Relaxed crystal structures

WRuB (Cmcm), relaxed in r2SCAN:
{"group": "Cmcm", "cell": {"a": 3.094, "b": 15.069, "c": 3.005}, "sites": [["W", "4c", 0, 0.4166, 0.25], ["Ru", "4c", 0, 0.192, 0.25], ["B", "4c", 0, 0.0324, 0.25]]}

WRuB (Cmcm), no spin, relaxed in r2SCAN:
{"group": "Cmcm", "cell": {"a": 3.082, "b": 15.097, "c": 3.002}, "sites": [["W", "4c", 0, 0.4168, 0.25], ["Ru", "4c", 0, 0.1915, 0.25], ["B", "4c", 0, 0.0325, 0.25]]}

W2IrB2 (Cmmm), relaxed in r2SCAN:
{"group": "Cmmm", "cell": {"a": 2.888, "b": 10.7, "c": 3.657}, "sites": [["W", "4j", 0, 0.3576, 0.5], ["Ir", "2a", 0, 0, 0], ["B", "4i", 0, 0.2051, 0]]}

W2OsB2 (Cmmm), no spin, relaxed in r2SCAN:
{"group": "Cmmm", "cell": {"a": 2.93, "b": 10.922, "c": 3.519}, "sites": [["W", "4j", 0, 0.3567, 0.5], ["Os", "2a", 0, 0, 0], ["B", "4i", 0, 0.2047, 0]]}

W2RuB2 (Cmmm), relaxed in r2SCAN:
{"group": "Cmmm", "cell": {"a": 3.019, "b": 11.837, "c": 3.109}, "sites": [["W", "4j", 0, 0.3536, 0.5], ["Ru", "2a", 0, 0, 0], ["B", "4i", 0, 0.2073, 0]]}

W2OsB2 (Cmmm), no spin, relaxed in r2SCAN:
{"group": "Cmmm", "cell": {"a": 3.017, "b": 11.913, "c": 3.109}, "sites": [["W", "4j", 0, 0.3528, 0.5], ["Os", "2a", 0, 0, 0], ["B", "4i", 0, 0.2074, 0]]}

W2RhB2 (Cmmm), relaxed in r2SCAN:
{"group": "Cmmm", "cell": {"a": 3.011, "b": 11.448, "c": 3.241}, "sites": [["W", "4j", 0, 0.354, 0.5], ["Rh", "2a", 0, 0, 0], ["B", "4i", 0, 0.2064, 0]]}

WRhB (Cmcm), no spin, relaxed in r2SCAN:
{"group": "Cmcm", "cell": {"a": 3.475, "b": 13.566, "c": 2.946}, "sites": [["W", "4c", 0, 0.4108, 0.25], ["Rh", "4c", 0, 0.1958, 0.25], ["B", "4c", 0, 0.0343, 0.25]]}

W2RuRhB2 (Amm2), relaxed in r2SCAN:
{"group": "Amm2", "cell": {"a": 2.924, "b": 3.495, "c": 13.599}, "sites": [["W", "2a", 0, 0, 0.413], ["W", "2b", 0.5, 0, 0.5932], ["Ru", "2a", 0, 0, 0.1974], ["Rh", "2b", 0.5, 0, 0.8052], ["B", "2a", 0, 0, 0.0366], ["B", "2b", 0.5, 0, 0.9661]]}
